Relaxed structures: Sc6IrTeSe

In Sc6IrTeSe, every Sc atom was replaced by Ga, Y, In or Lu. Each began in the structure of Sc6IrTeSe, and the atoms and the lattice relaxed within its symmetry.

Ga6IrTeSe (P-62c), relaxed in PBEsol (VASP):
{"group": "P-62c", "cell": {"a": 6.993, "c": 8.353}, "sites": [["Ga", "6g", 0, 0.633, 0], ["Ga", "6h", 0.0178, 0.2384, 0.75], ["Ir", "2a", 0, 0, 0], ["Se", "2d", "1/3", "2/3", 0.75], ["Te", "2c", "1/3", "2/3", 0.25]]}

Y6IrTeSe (P-62c), relaxed in PBEsol (VASP):
{"group": "P-62c", "cell": {"a": 8.113, "c": 7.842}, "sites": [["Ir", "2a", 0, 0, 0], ["Se", "2d", "1/3", "2/3", 0.75], ["Te", "2c", "1/3", "2/3", 0.25], ["Y", "6g", 0, 0.5987, 0], ["Y", "6h", 0.0061, 0.2493, 0.75]]}

In6IrTeSe (P-62c), unstable to distortion according to a learned potential, relaxed in PBEsol (VASP):
{"group": "P-62c", "cell": {"a": 7.731, "c": 8.407}, "sites": [["In", "6g", 0, 0.627, 0], ["In", "6h", 0.0135, 0.247, 0.75], ["Ir", "2a", 0, 0, 0], ["Se", "2d", "1/3", "2/3", 0.75], ["Te", "2c", "1/3", "2/3", 0.25]]}

Lu6IrTeSe (P-62c), unstable to distortion according to a learned potential, relaxed in PBEsol (VASP):
{"group": "P-62c", "cell": {"a": 7.92, "c": 7.682}, "sites": [["Ir", "2a", 0, 0, 0], ["Lu", "6g", 0, 0.6053, 0], ["Lu", "6h", 0.0063, 0.2509, 0.75], ["Se", "2d", "1/3", "2/3", 0.75], ["Te", "2c", "1/3", "2/3", 0.25]]}

In6IrTeSe (P-62c), held on the lattice of Sc6IrTeSe, relaxed in r2SCAN (VASP):
{"group": "P-62c", "cell": {"a": 7.622, "c": 7.6}, "sites": [["In", "6g", 0, 0.6233, 0], ["In", "6h", 0.0124, 0.2593, 0.75], ["Ir", "2a", 0, 0, 0], ["Se", "2d", "1/3", "2/3", 0.75], ["Te", "2c", "1/3", "2/3", 0.25]]}

In6IrTeSe (P-62c), held on the lattice of Sc6IrTeSe, relaxed in PBEsol (VASP):
{"group": "P-62c", "cell": {"a": 7.548, "c": 7.459}, "sites": [["In", "6g", 0, 0.6228, 0], ["In", "6h", 0.0124, 0.2615, 0.75], ["Ir", "2a", 0, 0, 0], ["Se", "2d", "1/3", "2/3", 0.75], ["Te", "2c", "1/3", "2/3", 0.25]]}
